BeZn3Se3S (R3m)

This crystal was modelled from BeZn3Se4 (P-43m; itself a constructed crystal) by replacing 25% of the Se by S in an ordered pattern.

Structure relaxed by HSE06 in our DFT code. Also run on that structure: GLLB-SC (GPAW). Relaxed separately: r2SCAN (our DFT code) and the machine-learned potential PET-MAD-S 1.6.

Computing times, on virtual CPUs of a shared AMD EPYC server
Method | k-points | One run
HSE06 (our DFT code) | 5×5×5 | 1.7 min on 2 CPUs
r2SCAN (our DFT code) | 5×5×5 | 43 s on 1 CPU
GLLB-SC (GPAW) | 5×5×5 | not given
OFR2 (VASP) | 5×5×5 | not given
DD-RSH-CAM (VASP) | 3×3×3 | not given
PET-MAD-S 1.6 | n/a | under 1 s on 1 CPU
One run is the wall time to compute the 8-atom cell from scratch, at fixed geometry with those k-points, plus any analysis of its bands, orbitals and charges, which differs between methods. One run of DD-RSH-CAM (VASP) leaves out the run for its permittivity.

The formation energy's elemental references include the S8 molecule.

Property | HSE06 | r2SCAN | PET-MAD-S 1.6 | GLLB-SC
Band gap (eV) | 3.04 | 2.57 | n/a | 3.24
Formation energy (eV/atom) | −0.896 | −0.892 | −0.920 | n/a
Volume per atom (Å³) | 20.70 | 20.46 | 20.44 | n/a
Bulk modulus (GPa) | 69 | 72 | 67 | n/a
Harmonic-mean electron mass (m_e) | n/a | 0.185 | n/a | 0.180
Harmonic-mean hole mass (m_e) | n/a | 0.37 | n/a | 0.38
Shear modulus (GPa) | 36 | 36 | 37 | n/a
Debye temperature from elasticity (K) | 330 | 333 | 335 | n/a

In HSE06 the gap is direct.

At 0 K, PBEsol in our DFT code finds no imaginary vibration at the zone centre. Its HSE06 energy of mixing from BeZn3Se4 and BeZn3S4 in the P-43m structure is +8 meV/atom.

The crystal is trigonal, R3m (No. 160, hexagonal axes), with a = 7.779 Å, c = 9.482 Å. Its sites are Be 3a (0, 0, 0.008); Zn 9b (0.1628, 0.3256, 0.330); S 3a (0, 0, 0.235); Se 9b (0.5098, 0.0196, 0.255). Be has 1 S at 2.15 and 3 Se at 2.27 Å; Zn has 1 S at 2.37 and 3 Se at 2.44 to 2.46 Å.